Relaxed structures from a DFT study of a free-standing 1.32 nm diameter [100] nanowire of Au (Fm-3m); 32 atoms per repeat

They can include metastable forms, forms that only their symmetry keeps from distorting, and reference structures, such as a clean host or a free molecule. Many lattices were held, and may come from another functional.

A wire (32 Au atoms), relaxed in PBEsol:
32
Lattice="4.1272 0 0 0 23 0 0 -11.5 19.9186" pbc="T F F"
Au 0 4.233 4.446
Au 0 7.267 4.446
Au 2.064 5.75 5.478
Au 2.064 2.849 5.716
Au 2.064 8.651 5.716
Au 0 1.506 7.058
Au 0 4.349 7.147
Au 0 7.151 7.147
Au 0 9.994 7.058
Au 2.064 0.236 8.443
Au 2.064 11.263 8.443
Au 2.064 5.75 8.513
Au 2.064 2.938 8.559
Au 2.064 8.562 8.559
Au 0 1.269 9.959
Au 0 4.304 9.959
Au 0 7.196 9.959
Au 0 10.231 9.959
Au 2.064 2.938 11.36
Au 2.064 5.75 11.406
Au 2.064 8.562 11.36
Au 2.064 0.237 11.476
Au 2.064 11.263 11.476
Au 0 4.349 12.772
Au 0 7.151 12.772
Au 0 1.506 12.86
Au 0 9.994 12.86
Au 2.064 2.849 14.203
Au 2.064 8.651 14.203
Au 2.064 5.75 14.44
Au 0 4.233 15.472
Au 0 7.267 15.472

A wire (32 Au atoms), relaxed in r2SCAN:
32
Lattice="4.1272 0 0 0 23 0 0 -11.5 19.9186" pbc="T F F"
Au 0 4.157 4.373
Au 0 7.343 4.373
Au 2.064 5.75 5.323
Au 2.064 2.782 5.653
Au 2.064 8.718 5.652
Au 0 1.442 6.992
Au 0 10.058 6.992
Au 0 4.34 7.109
Au 0 7.16 7.109
Au 2.064 0.163 8.367
Au 2.064 11.337 8.367
Au 2.064 2.899 8.55
Au 2.064 5.75 8.488
Au 2.064 8.601 8.549
Au 0 1.114 9.959
Au 0 4.279 9.96
Au 0 7.221 9.959
Au 0 10.386 9.959
Au 2.064 2.9 11.37
Au 2.064 5.75 11.431
Au 2.064 8.601 11.369
Au 2.064 0.163 11.552
Au 2.064 11.337 11.552
Au 0 4.34 12.809
Au 0 7.16 12.809
Au 0 1.442 12.927
Au 0 10.058 12.927
Au 2.064 2.782 14.266
Au 2.064 8.718 14.266
Au 2.064 5.75 14.596
Au 0 4.157 15.546
Au 0 7.343 15.545
